Relaxed structures: LaNiGeN

Films of LaNiGeN with (100) faces were cut to different thicknesses. Each has the bulk's composition, and bare surfaces. Indices refer to the conventional cell of the ordered crystal (P4/nmm). The in-plane lattice was held at the bulk's, and all atoms relaxed.

The (100) surface of LaNiGeN (P4/nmm), 3.8 Å film, relaxed in r2SCAN:
8
Lattice="3.8518 0 0 0 8.637 0 0 0 14.9059" pbc="T T F"
Ge 0 1.381 6.275
La 0 5.677 6.701
Ni 1.926 0.299 6.799
N 0 3.242 6.933
N 1.926 5.395 7.972
Ni 0 8.338 8.106
La 1.926 2.96 8.205
Ge 1.926 7.256 8.631

The (100) surface of LaNiGeN (P4/nmm), 3.8 Å film, relaxed in PBEsol:
8
Lattice="3.8117 0 0 0 8.6183 0 0 0 14.9059" pbc="T T F"
Ge 0 1.389 6.259
La 0 5.668 6.718
Ni 1.906 0.287 6.798
N 0 3.258 6.913
N 1.906 5.36 7.993
Ni 0 8.331 8.108
La 1.906 2.95 8.188
Ge 1.906 7.229 8.646

The (100) surface of LaNiGeN (P4/nmm), 3.8 Å film, relaxed in r2SCAN+rVV10:
8
Lattice="3.8355 0 0 0 8.6264 0 0 0 14.9059" pbc="T T F"
Ge 0 1.38 6.27
La 0 5.673 6.698
Ni 1.918 0.29 6.797
N 0 3.239 6.926
N 1.918 5.387 7.98
Ni 0 8.336 8.109
La 1.918 2.954 8.208
Ge 1.918 7.246 8.636

The (100) surface of LaNiGeN (P4/nmm), 5.7 Å film, relaxed in r2SCAN:
12
Lattice="3.8518 0 0 0 8.637 0 0 0 16.8117" pbc="T T F"
Ge 0 1.398 6.32
La 0 5.45 6.619
Ni 1.926 0.234 6.736
N 0 3.25 6.709
La 1.926 2.849 8.406
N 1.926 5.352 8.406
Ge 1.926 7.301 8.406
Ni 0 8.581 8.406
Ni 1.926 0.234 10.076
N 0 3.25 10.103
La 0 5.45 10.193
Ge 0 1.398 10.491

The (100) surface of LaNiGeN (P4/nmm), 5.7 Å film, relaxed in PBEsol:
12
Lattice="3.8117 0 0 0 8.6183 0 0 0 16.8117" pbc="T T F"
Ge 0 1.404 6.33
La 0 5.445 6.64
Ni 1.906 0.222 6.745
N 0 3.25 6.725
La 1.906 2.847 8.406
N 1.906 5.323 8.406
Ge 1.906 7.269 8.406
Ni 0 8.568 8.406
Ni 1.906 0.222 10.067
N 0 3.25 10.087
La 0 5.445 10.171
Ge 0 1.404 10.482

The (100) surface of LaNiGeN (P4/nmm), 5.7 Å film, relaxed in r2SCAN+rVV10:
12
Lattice="3.8355 0 0 0 8.6264 0 0 0 16.8117" pbc="T T F"
Ge 0 1.397 6.32
La 0 5.449 6.62
Ni 1.918 0.226 6.734
N 0 3.246 6.71
La 1.918 2.844 8.406
N 1.918 5.345 8.406
Ge 1.918 7.291 8.406
Ni 0 8.576 8.406
Ni 1.918 0.226 10.078
N 0 3.246 10.102
La 0 5.449 10.192
Ge 0 1.397 10.491

The (100) surface of LaNiGeN (P4/nmm), 7.6 Å film, relaxed in r2SCAN:
16
Lattice="3.8518 0 0 0 8.637 0 0 0 18.7176" pbc="T T F"
Ge 0 1.466 6.271
Ni 1.926 0.322 6.658
La 0 5.596 6.669
N 0 3.313 6.814
N 1.926 5.453 8.166
Ni 0 0.04 8.304
La 1.926 2.914 8.295
Ge 1.926 7.417 8.404
Ge 0 1.22 10.314
La 0 5.723 10.422
Ni 1.926 8.597 10.414
N 0 3.184 10.552
N 1.926 5.324 11.904
La 1.926 3.041 12.048
Ni 0 8.315 12.06
Ge 1.926 7.171 12.447

The (100) surface of LaNiGeN (P4/nmm), 7.6 Å film, relaxed in PBEsol:
16
Lattice="3.8117 0 0 0 8.6183 0 0 0 18.7176" pbc="T T F"
Ge 0 1.474 6.285
Ni 1.906 0.306 6.671
La 0 5.587 6.698
N 0 3.318 6.835
N 1.906 5.423 8.186
Ni 0 0.044 8.311
La 1.906 2.912 8.311
Ge 1.906 7.387 8.415
Ge 0 1.232 10.302
La 0 5.706 10.406
Ni 1.906 8.574 10.407
N 0 3.195 10.531
N 1.906 5.3 11.882
La 1.906 3.031 12.019
Ni 0 8.312 12.046
Ge 1.906 7.144 12.433

The (100) surface of LaNiGeN (P4/nmm), 7.6 Å film, relaxed in r2SCAN+rVV10:
16
Lattice="3.8355 0 0 0 8.6264 0 0 0 18.7176" pbc="T T F"
Ge 0 1.466 6.278
Ni 1.918 0.312 6.663
La 0 5.589 6.67
N 0 3.309 6.818
N 1.918 5.443 8.178
Ni 0 0.041 8.31
La 1.918 2.91 8.308
Ge 1.918 7.403 8.407
Ge 0 1.223 10.311
La 0 5.716 10.41
Ni 1.918 8.586 10.407
N 0 3.183 10.539
N 1.918 5.317 11.9
La 1.918 3.037 12.048
Ni 0 8.314 12.054
Ge 1.918 7.161 12.44
